Relaxed point defects in V2InN (P63/mmc)

Each is one defect in a periodic cell, named by the atoms that it adds and removes. Nearby atoms may have rearranged, and its site needn't be the most stable one. Unless it was free, the lattice is the bulk crystal's, which may come from another functional.

One In vacancy (In23N24V48), relaxed in PBEsol:
95
Lattice="-8.9721 -5.18 0 8.9721 -5.18 0 0 0 13.1993" pbc="T T T"
N -4.489 -7.762 0.013
N 4.489 -7.762 0.013
N -5.981 -5.18 0.004
N -2.999 -5.181 0.013
N 0 -5.179 0.004
N 2.999 -5.181 0.013
N 5.981 -5.18 0.004
N -1.49 -2.597 0.013
N 1.49 -2.597 0.013
V -2.975 -6.916 1.008
V 0 -6.896 0.967
V 2.975 -6.916 1.008
V -7.467 -4.322 0.967
V -4.491 -4.311 1.009
V -1.498 -4.323 1.009
V 1.498 -4.323 1.009
V 4.491 -4.311 1.009
V 7.467 -4.322 0.967
V -2.983 -1.726 1.009
V 0 -1.709 1.008
V 2.983 -1.726 1.009
In -2.849 -8.636 3.3
In 2.849 -8.636 3.3
In -1.422 -6.165 3.3
In 1.422 -6.165 3.3
In -4.48 -6.047 3.3
In 4.48 -6.047 3.3
In -7.545 -5.919 3.3
In 7.545 -5.919 3.3
In -2.991 -3.453 3.3
In 2.991 -3.453 3.3
In 0 -3.447 3.3
V -2.975 -6.916 5.591
V 0 -6.896 5.632
V 2.975 -6.916 5.591
V -7.467 -4.322 5.632
V -4.491 -4.311 5.591
V -1.498 -4.323 5.591
V 1.498 -4.323 5.591
V 4.491 -4.311 5.591
V 7.467 -4.322 5.632
V -2.983 -1.726 5.591
V 0 -1.709 5.591
V 2.983 -1.726 5.591
N -4.489 -7.762 6.587
N -1.496 -7.769 6.611
N 1.496 -7.769 6.611
N 4.489 -7.762 6.587
N -5.981 -5.18 6.595
N -2.999 -5.181 6.587
N 0 -5.179 6.595
N 2.999 -5.181 6.587
N 5.981 -5.18 6.595
N -1.49 -2.597 6.587
N 1.49 -2.597 6.587
N 0 -0.001 6.611
V 0 -8.633 7.602
V -4.492 -6.04 7.595
V -1.506 -6.038 7.603
V 1.506 -6.038 7.603
V 4.492 -6.04 7.595
V -2.991 -3.453 7.589
V 0 -3.46 7.595
V 2.991 -3.453 7.589
V -5.971 -3.447 7.603
V 5.971 -3.447 7.603
V -1.495 -0.875 7.603
V 1.495 -0.875 7.603
In -2.992 -6.906 9.899
In 0 -6.905 9.899
In 2.992 -6.906 9.899
In -7.475 -4.318 9.899
In -4.484 -4.317 9.899
In -1.496 -4.315 9.899
In 1.496 -4.315 9.899
In 4.484 -4.317 9.899
In 7.475 -4.318 9.899
In -2.991 -1.728 9.899
In 0 -1.728 9.899
In 2.991 -1.728 9.899
V 0 -8.633 12.197
V -4.492 -6.04 12.204
V -1.506 -6.038 12.196
V 1.506 -6.038 12.196
V 4.492 -6.04 12.204
V -2.991 -3.453 12.21
V 0 -3.46 12.204
V 2.991 -3.453 12.21
V -5.971 -3.447 12.196
V 5.971 -3.447 12.196
V -1.495 -0.875 12.196
V 1.495 -0.875 12.196
N -1.496 -7.769 13.188
N 1.496 -7.769 13.188
N 0 -0.001 13.188
